Relaxed point defects in PbCu2O2 (C2/c)

Each is one defect in a periodic cell, named by the atoms that it adds and removes. Nearby atoms may have rearranged, and its site needn't be the most stable one. Unless it was free, the lattice is the bulk crystal's, which may come from another functional.

N in place of one O atom (Cu24NO23Pb12, charge +1), loosely relaxed in HSE06:
60
Lattice="8.1448 4.173 4.3996 -4.0424 8.3459 4.4496 -4.0424 -8.3459 4.4496" pbc="T T T"
Pb -0.987 1.065 1.095
O 0.534 -0.552 1.305
Cu -2.031 -4.143 2.238
Cu 0.006 -2.064 2.243
Cu 2.03 0.046 2.211
O -0.581 4.614 3.088
Pb 1.042 3.101 3.353
O -1.494 0.577 3.556
Cu 6.103 2.094 4.413
Cu -3.979 -4.196 4.474
Cu 0.009 0.005 4.46
Cu -2.054 2.069 4.493
Cu 4.07 4.174 4.46
Cu 2.055 6.247 4.498
O 1.398 7.803 5.276
O -2.488 -4.791 5.396
O 1.517 -0.572 5.36
O -2.601 3.588 5.397
O 5.565 3.588 5.405
Pb 3.065 1.048 5.54
Pb -1.042 5.218 5.525
Pb -0.995 -3.122 5.586
O 4.626 -0.554 5.699
O 0.557 3.668 5.712
O 0.596 -4.687 5.751
N -3.616 -0.473 6.252
Cu -1.857 0.042 6.48
Cu -4.107 -2.224 6.571
Cu 0.082 2.138 6.64
Cu 4.017 6.24 6.62
Cu 6.032 8.253 6.612
Cu 0.053 -6.199 6.686
Cu 2.111 -4.135 6.661
Cu 2.054 4.208 6.66
O -0.417 0.598 7.523
Pb 5.121 3.144 7.646
O 3.552 4.74 7.617
O -4.583 4.775 7.631
O -0.52 8.975 7.587
Pb 1.003 7.343 7.728
Pb -7.031 -1.051 7.809
Pb 1.095 -1.035 7.76
Pb -3.032 3.158 7.788
O -1.464 4.766 7.903
O 2.587 8.945 7.892
O -1.469 -3.601 7.982
O -5.4 0.516 8.018
O 2.664 0.563 7.963
Cu -3.642 -0.227 8.109
Cu 4.064 8.348 8.843
Cu 2.083 2.068 8.885
Cu 0.004 4.157 8.86
Cu -1.987 6.274 8.857
Cu -5.929 2.024 8.959
O 1.482 3.565 9.806
Pb 2.969 5.252 9.934
Pb -1.035 1.042 9.958
O 0.482 -0.602 10.12
Cu 0.081 6.272 11.096
O -0.427 4.758 12.048

N in place of one O atom (Cu24NO23Pb12, atomic moments summing to 0.9 μB), loosely relaxed in HSE06:
60
Lattice="8.1448 4.173 4.3996 -4.0424 8.3459 4.4496 -4.0424 -8.3459 4.4496" pbc="T T T"
Pb -1.021 1.04 1.125
O 0.529 -0.557 1.31
Cu -0.002 -2.07 2.24
Cu 2.032 0.03 2.217
O -0.575 4.593 3.113
Pb 1.056 3.094 3.348
Pb -3.033 -1.017 3.398
O -1.478 0.588 3.549
Cu 0.031 0.005 4.448
Cu 6.108 2.08 4.425
Cu -3.994 -4.188 4.471
Cu -2.04 2.093 4.477
Cu 4.09 4.151 4.468
Cu 2.057 6.244 4.454
O -2.509 -4.756 5.416
O 1.54 -0.566 5.358
O -2.591 3.612 5.391
O 5.572 3.562 5.425
Pb 3.086 1.056 5.536
Pb -1.028 5.232 5.498
Pb -0.987 -3.119 5.593
O 0.592 -4.709 5.737
O 4.626 -0.561 5.686
O 0.562 3.672 5.701
N -3.588 -0.486 6.169
Cu -4.109 -2.216 6.621
Cu 6.117 0.015 6.626
Cu -1.854 0.055 6.55
Cu 0.099 2.146 6.638
Cu 4.038 6.245 6.63
Cu 6.049 8.253 6.608
Cu 0.052 -6.221 6.67
Cu 2.094 -4.148 6.657
Cu 2.056 4.212 6.651
O -0.376 0.611 7.539
O 3.553 4.741 7.603
O -4.584 4.766 7.625
O -0.509 8.957 7.583
Pb 1.02 7.325 7.711
Pb -7.063 -1.041 7.797
Pb 1.103 -1.042 7.753
Pb -3.027 3.159 7.774
O 2.659 0.567 7.948
O -1.459 4.77 7.899
O 2.584 8.936 7.885
O -1.44 -3.62 7.976
O -5.51 0.55 8.024
Cu -3.73 -0.182 8.117
Cu 4.067 8.35 8.834
Cu 2.082 2.067 8.89
Cu 0.01 4.164 8.855
Cu -1.983 6.276 8.854
Cu -6.01 2.06 8.961
O -2.633 -0.546 9.705
O 1.479 3.569 9.805
Pb -1.034 1.033 9.935
Pb 3.016 5.226 9.967
O 0.497 -0.597 10.119
Cu 0.068 6.269 11.087
O -0.458 4.762 12.043

N in place of one O atom (Cu24NO23Pb12, charge -1), relaxed in HSE06:
60
Lattice="8.1448 4.173 4.3996 -4.0424 8.3459 4.4496 -4.0424 -8.3459 4.4496" pbc="T T T"
O 0.542 -0.572 1.288
Cu -2.019 -4.162 2.228
Cu 0.001 -2.085 2.22
Cu 2.04 -0.003 2.215
Cu -2.022 4.172 2.229
O -0.528 4.743 3.161
Pb 1.016 3.13 3.31
Pb -3.063 -1.062 3.516
O -1.46 0.568 3.48
Cu 2.043 -2.062 4.421
Cu 0.03 0.013 4.428
Cu -1.998 2.071 4.438
Cu 4.086 4.178 4.386
Cu 2.048 6.26 4.424
Cu -2.028 -6.242 4.462
Cu -4.045 -4.157 4.453
Cu -4.035 4.147 4.454
O 5.609 3.615 5.243
O -2.545 -4.718 5.387
O 1.529 -0.543 5.363
O -2.529 3.59 5.377
O 1.522 7.769 5.372
Pb 3.09 1.084 5.536
Pb -0.997 5.221 5.527
Pb 7.112 5.195 5.532
Pb -0.972 -3.12 5.564
Pb -5.006 1.016 5.572
O 0.571 -4.761 5.72
N -3.486 -0.576 5.714
O 4.617 -0.538 5.698
O 0.547 3.603 5.713
Cu -2.008 0 6.647
Cu 2.054 4.171 6.627
Cu 4.098 6.244 6.611
Cu -4.027 -2.068 6.661
Cu 0.025 2.089 6.657
Cu 0.034 10.419 6.652
O 3.549 4.741 7.536
O -0.496 0.573 7.596
O -4.557 4.739 7.605
O -0.504 8.912 7.596
Pb 1.057 -1.032 7.742
Pb -3.015 3.127 7.771
Pb 1.053 7.286 7.782
O -1.472 -3.605 7.937
O 2.599 0.585 7.924
O -1.481 4.765 7.934
O 2.615 8.889 7.921
O -5.538 0.587 7.999
Cu 2.095 10.427 8.821
Cu -4.02 -0.001 8.891
Cu 2.053 2.096 8.866
Cu 0.01 4.192 8.867
O 1.492 3.606 9.794
Pb -0.97 1.034 9.975
O 0.588 -0.574 10.143
Cu -1.968 4.172 11.081
Cu 0.066 6.28 11.076
O -0.467 4.76 11.994
Pb 1.077 3.15 12.164
